Relaxed structures: Fm-3m NaF(100) on F-43m TiPtSn(100)

4 cells of NaF(100) on 2 of TiPtSn(100), with [01-1] along [001]; the film is strained by −3.9% and −3.9% in the plane and +1.5% along its normal. The learned potential PET-MAD placed the film on the substrate, for up to three pairs of terminations. DFT then relaxed up to 6 Å on each side of the interface, with the rest of the substrate held and the rest of the film rigid, and the same atoms of each slab alone.

The interface (32 F, 32 Na, 16 Pt, 16 Sn and 16 Ti atoms), relaxed in r2SCAN+rVV10:
112
Lattice="4.3688 4.3688 0 -4.3688 4.3688 0 0 0 56" pbc="T T F"
Pt -0.005 6.55 6.659
Sn -0.004 0.301 7.623
Sn -0.007 4.059 7.621
Ti -2.089 6.554 7.953
Ti 2.078 6.552 7.955
Pt 2.181 4.365 9.35
Pt -2.188 4.367 9.352
Ti 0 0.002 10.86
Sn -2.183 2.182 10.921
Ti 0 4.369 10.859
Sn -2.184 6.551 10.922
Pt 0 2.184 12.432
Pt 0 6.553 12.432
Sn 0 0 13.977
Ti -2.184 2.184 13.977
Ti 2.184 2.184 13.977
Sn 0 4.369 13.977
Pt -2.184 4.369 15.521
Pt 2.184 4.369 15.521
Ti 0 0 17.066
Sn -2.184 2.184 17.066
Sn 2.184 2.184 17.066
Ti 0 4.369 17.066
Pt 0 2.184 18.611
Pt 0 6.553 18.611
Sn 0 0 20.155
Ti -2.184 2.184 20.155
Ti 2.184 2.184 20.155
Sn 0 4.369 20.155
Pt -2.184 4.369 21.7
Pt 2.184 4.369 21.7
Ti 0 0 23.244
Sn -2.184 2.184 23.244
Sn 2.184 2.184 23.244
Ti 0 4.369 23.244
Pt 0 2.184 24.789
Pt 0 6.553 24.789
Ti 2.181 2.185 26.35
Sn 0.001 4.373 26.299
Sn 0.001 8.734 26.299
Ti -2.18 2.185 26.35
Pt -2.183 4.369 27.836
Pt 2.186 4.37 27.837
Ti 0.003 0.126 29.287
Ti 0.001 4.247 29.287
Sn -1.915 6.554 29.548
Sn 1.922 6.554 29.552
Pt 0.005 2.187 30.682
Na -2.189 2.205 33.089
F 0.027 2.205 33.071
Na -2.125 6.574 33.083
Na -4.34 4.355 33.169
F -2.155 4.389 33.174
Na 0.029 4.423 33.166
F 2.214 4.389 33.174
F 0.027 6.574 33.194
F -2.146 2.207 35.451
Na 0.031 2.207 35.477
F 2.207 2.207 35.45
F -4.338 4.399 35.47
Na -2.153 4.391 35.463
F 0.031 4.384 35.469
Na 2.215 4.391 35.462
Na 0.03 6.575 35.473
Na -2.151 2.209 37.782
F 0.033 2.209 37.788
Na -4.336 4.393 37.788
F -2.151 4.393 37.785
Na 0.033 4.393 37.787
F 2.217 4.393 37.784
Na -2.152 6.577 37.782
F 0.033 6.577 37.785
F -2.151 2.209 40.108
Na 0.034 2.209 40.108
F -4.335 4.393 40.108
Na -2.151 4.393 40.108
F 0.034 4.393 40.108
Na 2.218 4.393 40.108
F -2.151 6.578 40.108
Na 0.034 6.578 40.108
Na -2.151 2.209 42.415
F 0.034 2.209 42.415
Na -4.335 4.393 42.415
F -2.151 4.393 42.415
Na 0.034 4.393 42.415
F 2.218 4.393 42.415
Na -2.151 6.578 42.415
F 0.034 6.578 42.415
F -2.151 2.209 44.721
Na 0.034 2.209 44.721
F -4.335 4.393 44.721
Na -2.151 4.393 44.721
F 0.034 4.393 44.721
Na 2.218 4.393 44.721
F -2.151 6.578 44.721
Na 0.034 6.578 44.721
Na -2.145 2.213 47.045
F 0.041 2.213 47.036
Na -4.33 4.397 47.045
F -2.144 4.398 47.036
Na 0.039 4.397 47.045
F 2.225 4.398 47.036
Na -2.145 6.582 47.045
F 0.041 6.582 47.036
Na 0.034 2.208 49.346
Na -2.151 4.392 49.346
Na 2.218 4.392 49.346
Na 0.034 6.576 49.346
F -2.15 2.208 49.391
F -4.335 4.393 49.391
F 0.034 4.393 49.391
F -2.15 6.577 49.391

The strained slab of Fm-3m NaF(100) alone (32 F and 32 Na atoms), relaxed in r2SCAN+rVV10:
64
Lattice="4.3688 4.3688 0 -4.3688 4.3688 0 0 0 30.24" pbc="T T F"
Na -2.14 2.213 7.015
F 0.045 2.214 6.999
Na -4.324 4.398 7.015
F -2.139 4.398 7
Na 0.045 4.398 7.017
F 2.229 4.398 6.999
Na -2.139 6.583 7.016
F 0.045 6.583 7
F -2.139 2.215 9.333
Na 0.046 2.215 9.327
F -4.324 4.399 9.333
Na -2.14 4.399 9.331
F 0.045 4.399 9.334
Na 2.23 4.399 9.326
F -2.139 6.584 9.333
Na 0.045 6.584 9.33
Na -2.139 2.216 11.654
F 0.046 2.215 11.655
Na -4.324 4.4 11.655
F -2.139 4.4 11.655
Na 0.045 4.399 11.656
F 2.23 4.4 11.655
Na -2.139 6.584 11.656
F 0.046 6.584 11.655
F -2.139 2.216 13.976
Na 0.046 2.216 13.976
F -4.323 4.4 13.976
Na -2.139 4.4 13.976
F 0.046 4.4 13.976
Na 2.23 4.4 13.976
F -2.139 6.585 13.976
Na 0.046 6.585 13.976
Na -2.139 2.216 16.282
F 0.046 2.216 16.282
Na -4.323 4.4 16.282
F -2.139 4.4 16.282
Na 0.046 4.4 16.282
F 2.23 4.4 16.282
Na -2.139 6.585 16.282
F 0.046 6.585 16.282
F -2.139 2.216 18.589
Na 0.046 2.216 18.589
F -4.323 4.4 18.589
Na -2.139 4.4 18.589
F 0.046 4.4 18.589
Na 2.23 4.4 18.589
F -2.139 6.585 18.589
Na 0.046 6.585 18.589
Na -2.133 2.22 20.913
F 0.053 2.22 20.904
Na -4.317 4.404 20.913
F -2.131 4.405 20.904
Na 0.052 4.404 20.913
F 2.238 4.405 20.904
Na -2.133 6.588 20.913
F 0.053 6.589 20.904
Na 0.046 2.214 23.214
Na -2.139 4.399 23.214
Na 2.23 4.399 23.214
Na 0.046 6.583 23.214
F -2.138 2.215 23.259
F -4.322 4.399 23.259
F 0.047 4.399 23.259
F -2.138 6.584 23.259
